Relaxed structures from a DFT study of gaseous PCl2(OtBu); name: (tert-butoxy)dichlorophosphine

They can include metastable forms and fragments. An ion may have rearranged or come apart. Learned potentials proposed many of the starting structures.

The neutral form of PCl2(OtBu) (4 C, 2 Cl, 9 H, 1 O and 1 P atoms, singlet), relaxed in ωB97X-D3(BJ):
17
pbc="F F F"
P 1.82 -0.979 1.655
Cl 0.687 -0.077 3.149
Cl 0.895 -2.839 1.684
C -0.138 1.606 0.136
C 0.05 0.149 -0.279
C 0.298 0.031 -1.78
C -1.128 -0.719 0.149
O 1.315 -0.308 0.322
H 0.751 2.196 -0.132
H -1.008 2.029 -0.389
H -0.307 1.691 1.217
H 0.49 -1.017 -2.057
H -0.584 0.385 -2.335
H 1.166 0.637 -2.076
H -0.996 -1.76 -0.177
H -1.272 -0.704 1.237
H -2.039 -0.321 -0.323

The cation of PCl2(OtBu) (4 C, 2 Cl, 9 H, 1 O and 1 P atoms, charge +1, doublet), relaxed in ωB97X-D3(BJ):
17
pbc="F F F"
P 1.581 -1.806 0.46
Cl 1.509 -3.754 0.361
Cl 3.09 -1.159 -0.626
C 0.45 0.995 1.04
C -0.319 0.206 -0.004
C -0.081 0.673 -1.426
C -1.783 0.026 0.338
O 0.224 -1.26 0.034
H 1.521 1.076 0.793
H 0.048 2.019 1.068
H 0.326 0.562 2.044
H -0.565 0 -2.149
H -0.528 1.672 -1.538
H 0.99 0.754 -1.66
H -2.281 -0.629 -0.39
H -1.91 -0.388 1.348
H -2.271 1.012 0.305

The anion of PCl2(OtBu) (4 C, 2 Cl, 9 H, 1 O and 1 P atoms, charge -1, doublet), relaxed in ωB97X-D3(BJ):
17
pbc="F F F"
P 0.762 -1.674 1.774
Cl 0.031 -0.087 3.475
Cl 0.734 -3.4 0.08
C 0.213 1.658 0.215
C 0.112 0.177 -0.15
C 0.578 -0.081 -1.584
C -1.312 -0.337 0.058
O 1.061 -0.51 0.706
H 1.249 2.009 0.086
H -0.447 2.261 -0.431
H -0.073 1.8 1.268
H 0.547 -1.16 -1.796
H -0.068 0.454 -2.301
H 1.614 0.268 -1.713
H -1.374 -1.41 -0.176
H -1.631 -0.179 1.099
H -1.996 0.212 -0.611

The neutral form of PCl(OtBu) (4 C, 1 Cl, 9 H, 1 O and 1 P atoms, doublet), relaxed in ωB97X-D3(BJ):
16
pbc="F F F"
P -1.482 1.979 -1.166
Cl -0.061 3.368 -0.563
C -0.653 0.215 1.224
C -0.052 -0.169 -0.126
C -0.336 -1.63 -0.459
C 1.443 0.131 -0.186
O -0.699 0.588 -1.204
H -1.74 0.039 1.234
H -0.462 1.271 1.463
H -0.197 -0.401 2.014
H 0.151 -2.29 0.276
H 0.05 -1.875 -1.46
H -1.419 -1.827 -0.444
H 1.836 -0.097 -1.188
H 1.979 -0.49 0.549
H 1.643 1.188 0.036

The cation of PCl(OtBu) (4 C, 1 Cl, 9 H, 1 O and 1 P atoms, charge +1, singlet), relaxed in ωB97X-D3(BJ):
16
pbc="F F F"
P -1.138 2.022 -1.617
Cl -0.281 3.359 -0.446
C -0.632 0.195 1.29
C -0.032 -0.212 -0.041
C -0.361 -1.632 -0.448
C 1.43 0.148 -0.212
O -0.805 0.639 -1.131
H -1.718 0.024 1.308
H -0.41 1.239 1.547
H -0.18 -0.442 2.066
H 0.138 -2.314 0.257
H 0.008 -1.853 -1.46
H -1.442 -1.821 -0.403
H 1.776 -0.058 -1.235
H 2.011 -0.488 0.473
H 1.636 1.195 0.051

The anion of PCl(OtBu) (4 C, 1 Cl, 9 H, 1 O and 1 P atoms, charge -1, singlet), relaxed in ωB97X-D3(BJ):
16
pbc="F F F"
P 0.031 0.987 -2.503
Cl -0.849 -0.791 -3.471
C 1.206 0.878 0.532
C -0.083 0.164 0.112
C -1.117 0.221 1.241
C 0.214 -1.29 -0.265
O -0.692 0.874 -0.979
H 1.692 0.363 1.379
H 0.984 1.917 0.828
H 1.897 0.898 -0.326
H -2.049 -0.27 0.919
H -1.35 1.27 1.485
H -0.743 -0.281 2.15
H -0.712 -1.806 -0.561
H 0.672 -1.822 0.586
H 0.899 -1.313 -1.126
